Relaxed surfaces of Y2PtSi6 (Cmce)

Miller indices refer to the conventional cell with roughly a = 7.9 Å, b = 7.8 Å, c = 21.0 Å. A slab's termination, or an adsorbate's site, needn't be the most stable one. Unless it was free, the lattice is the bulk crystal's, which may come from another functional.

A (001) slab (4 Pt, 24 Si and 8 Y atoms), relaxed in r2SCAN:
36
Lattice="5.5478 0 0 -0.0834 5.5471 0 0 0 34.307" pbc="T T F"
Si 3.274 0.905 7.627
Si 0.856 3.287 7.627
Si 3.167 3.215 7.846
Si 0.975 0.99 7.907
Pt 4.8 4.872 8.429
Y 4.813 2.086 10.144
Y 2.013 4.843 10.144
Si 2.043 2.074 11.101
Si 4.77 4.842 11.121
Si 0.676 0.686 12.456
Si 3.42 3.472 12.534
Y 3.448 0.686 13.521
Y 0.634 3.458 13.521
Pt 0.673 0.683 14.889
Si 2.208 2.241 15.977
Si 4.647 2.236 15.978
Si 2.165 4.68 15.978
Si 4.601 4.671 15.982
Si 1.869 1.897 18.325
Si 4.981 1.907 18.329
Si 1.831 5.009 18.329
Si 4.94 5.015 18.33
Pt 3.405 3.457 19.418
Y 3.45 0.684 20.786
Y 0.633 3.46 20.786
Si 0.688 0.698 21.773
Si 3.408 3.46 21.851
Si 2.038 2.069 23.186
Si 4.775 4.848 23.206
Y 4.829 2.07 24.163
Y 1.997 4.86 24.163
Pt 2.067 2.099 25.878
Si 3.707 3.764 26.4
Si 0.435 0.441 26.461
Si 3.671 0.514 26.68
Si 0.458 3.679 26.68

A (111) slab (8 Pt, 48 Si and 16 Y atoms), relaxed in r2SCAN:
72
Lattice="5.5478 0 0 0.0834 22.0586 0 0 0 25.5565" pbc="T T F"
Y 3.47 6.945 7.711
Si 0.601 7.956 7.857
Si 2.1 1.871 7.997
Si 4.522 1.969 8.057
Si 4.78 4.346 8.27
Si 3.346 20.6 8.296
Y 0.608 21.603 8.544
Si 1.543 3.977 8.804
Y 2.065 17.935 8.941
Pt 4.811 16.642 9
Si 4.809 18.984 9.003
Si 3.597 12.792 9.155
Si 2.024 8.99 9.327
Si 0.38 12.809 9.288
Y 4.81 10.009 9.687
Si 3.227 15.045 9.755
Si 0.826 15.059 9.793
Pt 3.277 5.101 10.096
Pt 2.007 11.264 10.1
Si 2.065 1.503 10.411
Si 4.495 1.49 10.42
Y 0.54 6.34 10.363
Si 3.292 7.438 10.612
Si 0.578 19.761 10.881
Y 3.375 20.81 11.241
Si 4.818 3.669 11.299
Si 1.701 3.662 11.374
Pt 0.504 0.005 11.624
Y 4.753 17.117 11.677
Si 3.578 12.048 11.786
Si 0.426 12 11.866
Si 1.972 18.101 11.908
Si 3.192 14.395 12.114
Si 4.73 8.408 12.223
Si 0.755 14.361 12.155
Y 1.943 9.37 12.453
Y 3.271 5.714 13.104
Si 0.484 6.676 13.334
Si 2.022 0.689 13.443
Si 4.459 0.723 13.401
Si 3.326 19.042 13.649
Si 4.788 3.084 13.69
Si 1.636 3.036 13.771
Pt 4.71 15.078 13.932
Y 0.545 20.025 13.88
Si 3.514 11.422 14.182
Si 0.396 11.414 14.257
Y 1.923 16.332 14.315
Si 4.72 17.381 14.676
Si 1.923 7.646 14.945
Si 0.72 13.594 15.136
Si 3.15 13.581 15.146
Y 4.674 8.743 15.193
Pt 3.207 3.819 15.457
Pt 1.937 9.982 15.461
Si 1.987 0.039 15.801
Si 4.388 0.025 15.763
Y 0.405 5.075 15.869
Si 3.19 6.094 16.23
Si 4.834 2.275 16.269
Si 1.618 2.292 16.401
Si 0.489 18.158 16.553
Y 3.233 19.207 16.616
Pt 0.487 20.5 16.557
Si 3.671 11.107 16.752
Y 4.689 15.539 17.013
Si 0.434 10.738 17.287
Si 1.952 16.542 17.261
Si 0.693 13.115 17.5
Si 3.115 13.213 17.56
Si 4.613 7.128 17.7
Y 1.744 8.138 17.845

A (112) slab (12 Pt, 72 Si and 24 Y atoms), relaxed in r2SCAN with the first 48 atoms held:
108
Lattice="5.5478 0 0 0.1667 24.0602 0 0 0 30.1666" pbc="T T F"
Si 0.68 8.518 11.941
Si 3.667 14.047 11.884
Si 0.561 14.051 11.877
Si 0.771 21.748 12.572
Si 0.89 16.284 12.672
Si 3.333 16.285 12.665
Y 4.904 19.021 12.712
Si 2.171 1.531 12.819
Si 4.613 1.534 12.812
Y 3.541 22.704 13.068
Si 2.135 19.906 13.177
Pt 3.415 5.158 13.323
Pt 0.766 23.898 13.684
Si 2.045 9.082 13.795
Y 0.642 6.35 13.946
Si 0.517 12.927 14.045
Si 3.622 12.921 14.05
Si 1.843 3.466 14.189
Si 4.947 3.46 14.194
Y 4.822 10.037 14.293
Si 3.419 7.305 14.444
Pt 4.865 16.549 14.555
Pt 2.05 11.228 14.916
Si 3.496 20.541 15.063
Y 2.09 17.743 15.172
Si 0.851 14.852 15.428
Si 3.293 14.856 15.421
Y 0.728 21.426 15.527
Si 2.132 0.102 15.575
Si 4.575 0.103 15.567
Si 4.861 18.699 15.667
Si 4.784 7.869 16.298
Si 1.798 2.34 16.356
Si 4.904 2.336 16.363
Y 3.376 5.072 16.406
Y 2.005 8.757 16.756
Si 0.478 11.493 16.799
Si 3.583 11.489 16.806
Si 0.597 5.96 16.863
Si 0.687 19.19 17.494
Si 0.806 13.726 17.594
Si 3.249 13.727 17.587
Y 4.82 16.463 17.635
Si 2.255 23.033 17.741
Si 4.697 23.037 17.734
Y 3.458 20.146 17.99
Si 2.052 17.348 18.099
Pt 3.331 2.601 18.246
Si 0.557 0.115 7.593
Y 5.022 21.643 7.951
Y 3.446 1.197 8.137
Si 2.28 3.967 8.133
Si 4.608 3.956 8.248
Si 2.258 22.509 8.183
Pt 0.683 2.274 8.729
Pt 3.494 7.734 8.782
Si 1.983 11.608 8.821
Y 0.762 8.961 9.021
Si 1.92 6.012 9.225
Si 5.063 6.029 9.233
Si 3.557 10.012 9.267
Y 4.883 12.675 9.384
Si 3.725 15.406 9.444
Si 0.502 15.395 9.454
Pt 4.922 19.161 9.857
Pt 2.121 13.716 9.994
Si 3.557 23.131 10.145
Y 2.161 20.361 10.247
Si 0.924 17.457 10.477
Si 3.335 17.463 10.49
Si 2.227 2.628 10.613
Si 4.641 2.622 10.615
Y 0.81 23.989 10.611
Si 4.934 21.33 10.728
Si 4.879 10.426 11.327
Si 1.885 4.875 11.394
Si 4.988 4.864 11.405
Y 3.473 7.631 11.499
Y 2.101 11.312 11.838
Pt 0.697 21.342 18.595
Si 1.962 6.493 18.748
Y 0.551 3.772 18.878
Si 3.533 10.338 18.951
Si 0.432 10.374 18.95
Si 1.761 0.904 19.113
Si 4.883 0.904 19.075
Y 4.743 7.458 19.243
Si 3.352 4.722 19.396
Pt 4.793 14.029 19.494
Pt 1.965 8.656 19.847
Si 3.349 17.888 20.038
Y 2.006 15.166 20.055
Si 3.223 12.319 20.245
Si 2.415 22.05 20.193
Si 0.738 12.291 20.375
Y 0.55 18.846 20.404
Si 4.725 21.632 20.545
Si 4.875 16.2 20.62
Si 5.015 23.921 21.238
Y 3.333 2.44 21.344
Si 4.706 5.189 21.306
Si 1.905 24.022 21.354
Si 0.261 9.334 21.466
Y 1.948 6.1 21.664
Si 0.578 3.409 21.814
Si 3.492 8.754 21.831
Si 3.903 11.039 22.119
Si 0.61 11.359 22.629

A (223) slab (16 Pt, 96 Si and 32 Y atoms), relaxed in r2SCAN with the first 72 atoms held:
144
Lattice="5.5478 0 0 0.2501 45.8277 0 0 0 24.2234" pbc="T T F"
Si 2.255 24.082 10.242
Si 4.697 24.085 10.234
Si 0.601 35.544 10.237
Si 3.705 35.539 10.243
Si 4.784 8.85 10.436
Si 0.687 20.234 10.409
Pt 3.498 27.743 10.354
Si 2.128 31.694 10.402
Pt 4.949 39.199 10.355
Si 3.579 43.223 10.431
Si 4.575 1.051 10.544
Si 0.478 12.507 10.544
Si 2.132 1.051 10.551
Si 3.583 12.504 10.552
Y 3.376 6.081 10.844
Y 2.005 9.783 10.796
Y 4.82 17.539 10.842
Y 3.458 21.238 10.799
Y 0.726 28.994 10.845
Y 4.905 32.697 10.794
Y 2.173 40.453 10.84
Y 0.811 44.153 10.797
Si 1.798 3.36 11.087
Si 4.904 3.356 11.095
Si 0.806 14.813 11.096
Si 3.249 14.813 11.088
Si 0.597 7.013 11.203
Si 2.052 18.468 11.208
Si 3.503 29.997 11.238
Si 4.944 41.457 11.23
Pt 0.682 22.492 11.284
Pt 2.133 33.949 11.285
Si 5.031 26.147 11.402
Si 1.926 26.153 11.396
Si 0.934 37.607 11.405
Si 3.376 37.609 11.397
Si 2.088 0.161 12.826
Si 4.53 0.164 12.818
Si 0.434 11.623 12.822
Si 3.538 11.618 12.827
Pt 3.331 3.822 12.938
Pt 4.782 15.278 12.939
Si 1.962 7.773 12.986
Si 3.413 19.302 13.015
Si 4.867 30.757 13.021
Si 0.771 42.141 12.994
Si 2.215 22.957 13.135
Si 4.658 22.957 13.128
Si 0.561 34.414 13.129
Si 3.667 34.411 13.136
Y 0.559 5.073 13.43
Y 4.739 8.776 13.378
Y 2.007 16.532 13.424
Y 0.644 20.232 13.382
Y 3.46 27.988 13.428
Y 2.088 31.689 13.38
Y 4.904 39.445 13.426
Y 3.541 43.145 13.383
Si 1.881 25.266 13.672
Si 4.987 25.263 13.679
Si 0.89 36.72 13.68
Si 3.333 36.72 13.672
Si 3.336 6.076 13.822
Si 4.777 17.536 13.814
Si 0.68 28.92 13.787
Si 2.135 40.375 13.792
Pt 1.966 10.028 13.87
Pt 0.766 44.399 13.868
Si 1.759 2.232 13.981
Si 4.864 2.226 13.986
Si 0.768 13.686 13.989
Si 3.21 13.688 13.982
Si 1.9 9.739 7.781
Si 4.953 32.708 7.831
Si 0.747 44.03 7.798
Si 3.637 13.576 7.947
Si 3.445 21.382 7.861
Si 2.292 24.792 7.915
Si 3.749 36.21 7.914
Si 2.198 2.084 7.963
Si 4.731 24.91 7.973
Si 0.652 36.323 7.963
Si 4.532 2.081 8.059
Pt 3.408 5.895 8.148
Si 0.42 13.581 8.067
Pt 4.875 17.383 8.141
Y 4.802 10.858 8.228
Y 2.148 18.67 8.226
Y 0.716 22.368 8.197
Y 2.169 33.748 8.185
Y 3.62 45.154 8.236
Y 0.677 7.146 8.256
Y 3.647 30.04 8.287
Y 5.082 41.457 8.305
Si 3.481 8.211 8.395
Si 4.92 19.712 8.402
Si 4.993 27.276 8.436
Si 0.826 31 8.545
Si 0.9 38.68 8.453
Si 2.286 42.45 8.567
Pt 0.606 0.466 8.698
Pt 2.044 11.961 8.708
Si 1.826 4.243 8.789
Si 4.978 4.258 8.803
Si 0.894 15.748 8.814
Si 3.287 15.728 8.796
Si 1.74 26.834 8.919
Si 3.204 38.261 8.912
Si 3.724 10.936 15.305
Si 2.511 45.337 15.312
Si 2.178 22.042 15.427
Si 4.571 22.022 15.409
Si 0.487 33.513 15.421
Si 3.639 33.527 15.434
Pt 3.42 25.809 15.515
Pt 4.858 37.305 15.525
Si 4.639 6.77 15.679
Si 3.429 41.149 15.656
Si 0.471 10.495 15.787
Si 0.544 18.059 15.821
Si 1.983 29.559 15.828
Si 4.815 44.918 15.771
Y 1.818 7.73 15.937
Y 0.632 42.141 15.918
Y 3.295 4.023 16.039
Y 4.748 15.403 16.026
Y 3.317 19.1 15.998
Y 0.662 26.913 15.995
Y 4.788 30.624 15.967
Y 2.094 38.444 15.987
Pt 0.589 20.387 16.082
Pt 2.056 31.876 16.075
Si 5.044 24.189 16.157
Si 0.933 35.689 16.164
Si 4.813 1.447 16.26
Si 1.715 1.56 16.31
Si 0.733 12.86 16.25
Si 3.173 12.978 16.308
Si 1.827 24.194 16.277
Si 3.266 35.686 16.261
Si 0.512 5.062 16.392
Si 2.02 16.388 16.362
Si 3.565 28.031 16.442
Si 4.967 39.568 16.426

A (110) slab (8 Pt, 48 Si and 16 Y atoms), relaxed in r2SCAN:
72
Lattice="5.5478 0 0 0 21.3497 0 0 0 27.7866" pbc="T T F"
Si 3.435 0.825 7.629
Y 0.772 1.844 7.751
Si 4.934 20.772 8.648
Si 2.072 4.222 8.979
Y 2.125 19.792 8.97
Si 1.815 6.587 9.304
Si 4.944 6.692 9.325
Pt 4.832 18.533 9.329
Si 4.385 4.453 9.577
Si 0.561 0.626 10.428
Y 3.339 8.798 10.41
Si 0.551 9.825 10.431
Si 3.579 14.827 10.425
Y 3.37 1.761 10.466
Pt 0.556 3.02 10.525
Si 0.847 17.21 10.506
Si 3.249 17.166 10.464
Si 0.363 14.915 10.637
Si 1.94 11.196 11.64
Y 4.781 12.299 11.637
Si 1.756 6.446 11.715
Si 4.873 6.418 11.748
Pt 1.998 13.595 11.763
Y 4.769 19.647 11.804
Si 2.002 20.666 11.808
Si 2.093 4.115 12.038
Si 4.522 4.088 12.133
Si 3.198 17.138 12.912
Si 0.759 17.111 12.963
Si 3.31 9.988 13.145
Y 0.554 8.878 13.228
Si 3.579 14.785 13.171
Si 3.322 0.69 13.284
Y 0.551 1.668 13.273
Pt 3.31 7.575 13.277
Si 0.424 14.752 13.293
Si 2.058 4.077 14.494
Si 4.708 11.365 14.503
Y 1.931 12.343 14.514
Pt 4.72 18.25 14.51
Si 4.451 4.111 14.616
Y 1.928 19.553 14.559
Si 4.72 20.663 14.641
Si 1.723 6.436 14.824
Si 4.832 6.463 14.874
Si 0.389 14.79 15.749
Si 3.508 14.763 15.654
Pt 0.485 2.921 16.024
Y 3.261 8.972 15.983
Si 0.48 9.991 15.979
Si 3.157 17.093 16.039
Si 0.542 0.521 16.146
Y 3.249 1.624 16.15
Si 0.727 17.121 16.071
Si 2.119 4.24 17.15
Si 1.635 6.535 17.281
Si 4.78 6.492 17.322
Y 4.66 12.436 17.32
Pt 1.926 13.695 17.262
Si 4.45 4.152 17.362
Si 1.921 11.301 17.359
Y 4.691 19.473 17.376
Si 1.931 20.5 17.355
Si 3.645 15.128 18.209
Pt 3.198 7.858 18.458
Si 0.668 17.262 18.483
Si 3.086 17.366 18.462
Y 0.357 9.117 18.816
Si 0.41 14.897 18.808
Si 3.096 10.097 19.139
Y 1.71 12.519 20.035
Si 4.595 11.5 20.157

A (113) slab (12 Pt, 72 Si and 24 Y atoms), relaxed in r2SCAN with the first 51 atoms held:
108
Lattice="5.5478 0 0 0.2501 27.0693 0 0 0 29.8078" pbc="T T F"
Pt 3.331 0.464 12.025
Si 0.478 9.472 12.219
Si 3.583 9.466 12.225
Si 3.496 18.684 12.158
Si 4.861 16.764 12.417
Si 2.009 25.712 12.569
Si 5.114 25.705 12.572
Y 0.728 19.47 12.775
Y 0.559 1.523 12.854
Si 1.962 4.237 13.203
Si 2.298 22.152 13.32
Si 4.742 22.154 13.312
Si 0.806 11.523 13.408
Si 3.249 11.525 13.4
Si 3.336 2.371 13.517
Y 4.739 5.085 13.866
Y 4.82 14.207 13.945
Si 0.434 7.972 14.148
Si 3.538 7.966 14.151
Si 0.687 16.914 14.303
Si 1.965 24.211 14.495
Si 5.07 24.206 14.501
Si 2.052 14.993 14.562
Pt 1.966 6.143 14.695
Y 3.458 17.764 14.964
Y 3.543 26.888 15.04
Si 2.255 20.648 15.244
Si 4.697 20.653 15.238
Pt 4.782 11.441 15.307
Si 4.701 2.589 15.443
Si 0.514 0.609 15.652
Pt 0.682 18.826 15.788
Si 0.768 9.614 15.857
Si 3.21 9.619 15.851
Y 1.921 3.379 16.055
Y 2.007 12.503 16.131
Pt 3.498 24.124 16.4
Si 3.413 15.274 16.533
Si 0.394 6.061 16.594
Si 3.5 6.056 16.6
Si 4.777 13.353 16.792
Si 1.926 22.302 16.944
Si 5.031 22.295 16.947
Y 0.644 16.06 17.15
Y 0.726 25.182 17.229
Si 1.878 0.826 17.578
Si 2.215 18.742 17.695
Si 4.658 18.744 17.687
Si 0.723 8.113 17.783
Si 3.166 8.115 17.775
Si 3.503 26.03 17.892
Pt 3.403 3.721 7.963
Si 1.753 2.122 8.325
Si 5.034 2.105 8.284
Y 0.662 4.956 8.49
Si 1.9 7.583 8.76
Si 3.458 5.888 8.884
Si 2.176 25.441 8.983
Si 4.975 25.445 8.986
Y 4.804 8.533 9.505
Y 4.954 17.664 9.743
Si 0.657 20.249 9.885
Si 1.802 0.49 10.075
Si 4.894 0.494 10.073
Si 0.422 11.209 10.072
Si 3.645 11.222 10.054
Si 2.177 18.471 10.125
Pt 2.041 9.456 10.303
Y 3.541 21.178 10.635
Y 3.388 3.232 10.712
Si 2.305 24.021 10.899
Si 4.805 24.02 10.894
Si 4.767 5.991 11.004
Pt 4.847 14.83 11.138
Si 0.585 4.057 11.296
Pt 0.772 22.171 11.387
Si 0.85 13.052 11.451
Si 3.26 13.055 11.461
Y 2.011 6.768 11.674
Y 2.085 15.957 11.757
Y 4.657 1.651 18.261
Y 4.721 10.786 18.331
Si 3.449 4.538 18.499
Si 0.345 4.573 18.507
Si 0.577 13.462 18.738
Si 1.911 20.832 18.845
Si 5.01 20.836 18.849
Si 1.971 11.563 18.944
Pt 1.878 2.725 19.077
Y 3.358 14.279 19.339
Y 3.462 23.39 19.401
Si 2.235 17.11 19.512
Si 4.514 17.088 19.482
Pt 4.707 8.058 19.708
Si 4.843 26.099 19.876
Pt 0.591 15.48 19.965
Si 0.723 24.259 20.032
Si 3.135 6.241 20.135
Si 0.651 6.19 20.259
Y 2.093 26.949 20.378
Y 1.924 9.071 20.466
Si 0.176 3.081 20.794
Si 3.405 2.442 21.044
Si 3.263 11.749 21.001
Si 4.802 9.981 21.214
Y 0.49 12.547 21.386
Si 3.818 4.637 21.743
Si 0.52 4.862 22.306
